Relaxed structures: Pnma YScO3(100) on Pnma GeSe(001)

2 cells of YScO3(100) on 2 of GeSe(001), with [010] along [010]; the film is strained by +0.7% and −4.0% in the plane and +1.4% along its normal. The learned potential PET-MAD placed the film on the substrate, for up to three pairs of terminations. DFT then relaxed up to 6 Å on each side of the interface, with the rest of the substrate held and the rest of the film rigid, and the same atoms of each slab alone.

The strained slab of Pnma YScO3(100) alone (84 O, 28 Sc and 28 Y atoms), relaxed in r2SCAN+rVV10:
140
Lattice="7.5709 0 0 0 10.9043 0 0 0 32" pbc="T T F"
O 2.995 5.113 6.507
O 6.471 5.113 6.507
O 2.995 10.565 6.507
O 6.471 10.565 6.507
O 4.733 2.518 6.867
O 4.733 7.97 6.867
Y 0.948 0.328 7.155
Y 0.948 5.78 7.155
Sc 2.968 3.316 7.383
Sc 6.498 3.317 7.382
Sc 2.968 8.768 7.383
Sc 6.498 8.769 7.382
O 0.947 3.64 7.526
O 0.947 9.092 7.526
Y 4.733 0.506 7.576
Y 4.733 5.959 7.576
O 2.36 1.54 8.472
O 7.106 1.541 8.471
O 2.36 6.992 8.472
O 7.106 6.993 8.471
O 3.302 4.158 9.162
O 6.161 4.159 9.161
O 3.302 9.61 9.162
O 6.161 9.611 9.161
O 4.733 1.168 9.838
Y 0.948 3.025 9.801
O 4.733 6.62 9.838
Y 0.948 8.477 9.801
Sc 2.857 0.453 10.208
Sc 6.609 0.453 10.205
Sc 2.857 5.905 10.208
Sc 6.609 5.905 10.205
O 0.948 5.175 10.466
O 0.948 10.627 10.466
Y 4.732 3.233 10.627
Y 4.732 8.685 10.627
O 2.353 2.121 11.333
O 7.11 2.12 11.333
O 2.353 7.573 11.333
O 7.11 7.572 11.333
O 3.329 4.855 12.003
O 6.152 4.855 12.006
O 3.329 10.307 12.003
O 6.152 10.307 12.006
Y 0.939 0.495 12.717
Y 0.939 5.947 12.717
O 4.729 2.43 12.761
O 4.729 7.882 12.761
Sc 2.838 3.147 13.103
Sc 6.624 3.146 13.103
Sc 2.838 8.6 13.103
Sc 6.624 8.598 13.103
O 0.947 3.86 13.446
O 0.947 9.312 13.446
Y 4.74 0.346 13.485
Y 4.74 5.798 13.485
O 2.35 1.438 14.2
O 7.097 1.434 14.197
O 2.35 6.891 14.2
O 7.097 6.886 14.197
O 3.312 4.162 14.905
O 6.135 4.161 14.902
O 3.312 9.614 14.905
O 6.135 9.613 14.902
Y 0.954 3.069 15.617
Y 0.954 8.521 15.617
O 4.734 1.133 15.657
O 4.734 6.585 15.657
Sc 2.839 0.419 15.998
Sc 6.626 0.418 15.997
Sc 2.839 5.871 15.998
Sc 6.626 5.87 15.997
O 0.945 5.155 16.341
O 0.945 10.607 16.341
Y 4.723 3.221 16.384
Y 4.723 8.673 16.384
O 2.368 2.13 17.095
O 7.118 2.125 17.101
O 2.368 7.582 17.095
O 7.118 7.577 17.101
O 3.329 4.855 17.796
O 6.152 4.855 17.799
O 3.329 10.307 17.796
O 6.152 10.307 17.799
Y 0.939 0.495 18.51
Y 0.939 5.947 18.51
O 4.729 2.43 18.554
O 4.729 7.882 18.554
Sc 2.838 3.147 18.897
Sc 6.624 3.146 18.896
Sc 2.838 8.6 18.897
Sc 6.624 8.598 18.896
O 0.947 3.86 19.239
O 0.947 9.312 19.239
Y 4.74 0.346 19.279
Y 4.74 5.798 19.279
O 2.35 1.438 19.994
O 7.097 1.434 19.99
O 2.35 6.891 19.994
O 7.097 6.886 19.99
O 3.326 4.173 20.659
O 6.138 4.172 20.658
O 3.326 9.625 20.659
O 6.138 9.624 20.658
Y 0.946 3.059 21.377
Y 0.946 8.511 21.377
O 4.73 1.115 21.517
O 4.73 6.567 21.517
Sc 2.82 0.386 21.786
Sc 6.641 0.385 21.791
Sc 2.82 5.838 21.786
Sc 6.641 5.838 21.791
Y 4.73 3.269 22.189
O 0.945 5.124 22.16
Y 4.73 8.721 22.189
O 0.945 10.576 22.16
O 2.373 2.132 22.837
O 7.09 2.131 22.836
O 2.373 7.584 22.837
O 7.09 7.584 22.836
O 3.321 4.749 23.518
O 6.139 4.748 23.517
O 3.321 10.201 23.518
O 6.139 10.201 23.517
Y 0.947 0.328 24.426
Y 0.947 5.781 24.426
O 4.731 2.637 24.455
O 4.731 8.089 24.455
Sc 2.714 2.971 24.614
Sc 6.749 2.97 24.613
Sc 2.714 8.423 24.614
Sc 6.749 8.422 24.613
Y 4.73 0.506 24.83
Y 4.73 5.959 24.83
O 0.946 3.767 25.131
O 0.946 9.219 25.131
O 2.687 1.172 25.493
O 6.775 1.17 25.489
O 2.687 6.624 25.493
O 6.775 6.622 25.489
